Relaxed crystal structures

TlYO3 (Ibca), relaxed in r2SCAN:
{"group": "Ibca", "cell": {"a": 10.697, "b": 10.682, "c": 10.511}, "sites": [["Y", "8b", 0.25, 0.25, 0.25], ["Y", "8c", 0.9683, 0, 0.25], ["Tl", "8d", 0.25, 0.9677, 0], ["Tl", "8e", 0, 0.25, 0.9693], ["O", "16f", 0.3927, 0.1538, 0.3786], ["O", "16f", 0.3809, 0.3893, 0.155], ["O", "16f", 0.1548, 0.3832, 0.3885]]}

TlYO3 (P63cm), relaxed in r2SCAN:
{"group": "P6_3cm", "cell": {"a": 6.447, "c": 12.413}, "sites": [["Y", "2a", 0, 0, 0.272], ["Y", "4b", "1/3", "2/3", 0.2386], ["Tl", "6c", 0.3335, 0, 0.0039], ["O", "6c", 0.3034, 0, 0.1801], ["O", "6c", 0.6327, 0, 0.331], ["O", "2a", 0, 0, 0.4609], ["O", "4b", "1/3", "2/3", 0.0449]]}

TlYO3 (P-3c1), relaxed in r2SCAN:
{"group": "P-3c1", "cell": {"a": 6.455, "c": 12.415}, "sites": [["Y", "2b", 0, 0, 0], ["Y", "4d", "1/3", "2/3", 0.4836], ["Tl", "6f", 0.3362, 0, 0.25], ["O", "2a", 0, 0, 0.25], ["O", "4d", "1/3", "2/3", 0.2929], ["O", "12g", 0.3479, 0.0328, 0.425]]}
